Trigonal FrKNaAs from first principles

This crystal was built from FrRbNaSb (P-3m1; itself a constructed crystal) by replacing Rb by K, then replacing Sb by As.

How was it computed?
Our DFT code relaxed the cell in HSE06, with our DFT code's soft PAW datasets, plane waves to 480 eV, Gaussian smearing of 0.02 eV. A copy was also relaxed with r2SCAN (our DFT code) and r2SCAN+D3(BJ)+SOC (our DFT code).

Computing times, on virtual CPUs of a shared AMD EPYC server
Method | k-points | One run
HSE06 (our DFT code) | 5×5×2 | 46 s on 4 CPUs
r2SCAN (our DFT code) | 5×5×2 | 36 s on 1 CPU
r2SCAN+D3(BJ)+SOC (our DFT code) | 5×5×2 | 36 s on 2 CPUs
N12-SX (VASP) | 3×3×1 | not given
One run is the wall time to compute the 8-atom cell from scratch, at fixed geometry with those k-points, plus any analysis of its bands, orbitals and charges, which differs between methods.

Where are the atoms?
The crystal is trigonal (P-3m1). Its primitive cell in POSCAR format:
FrKNaAs
1.0
5.2972 0 0
-2.6486 4.5875 0
0 0 13.7268
Na K As Fr
2 2 2 2
Direct
0 0 0.3109
0 0 0.6891
0.3333 0.6667 0.4296
0.6667 0.3333 0.5704
0.3333 0.6667 0.6921
0.6667 0.3333 0.3079
0.3333 0.6667 0.1456
0.6667 0.3333 0.8544

What is known of its stability?
At 0 K, PBEsol in our DFT code finds no imaginary vibration at the zone centre, though the machine-learned potential PET-MAD-S 1.6 finds almost no stiffness against one strain.

What does the calculation predict?
Band gap (eV): HSE06 gives 0.29, r2SCAN gives 0.27, r2SCAN+D3(BJ)+SOC gives 0.34
Formation energy (eV/atom): HSE06 gives −0.377, r2SCAN gives −0.471, r2SCAN+D3(BJ)+SOC gives −0.491
Volume per atom (Å³): HSE06 gives 41.70, r2SCAN gives 39.59, r2SCAN+D3(BJ)+SOC gives 37.50
Bulk modulus (GPa): HSE06 gives 6, r2SCAN gives 8

The HSE06 gap is so narrow that the bands may be crossed or inverted. The machine-learned potential PET-MAD-S 1.6 disagrees on the volume per atom, giving 45.18 Å³. All-electron PBEsol in the program FLEUR disagrees on the band gap, giving 0.00 eV. TM in the program VASP has no result, as its relaxation didn't settle in 14 steps.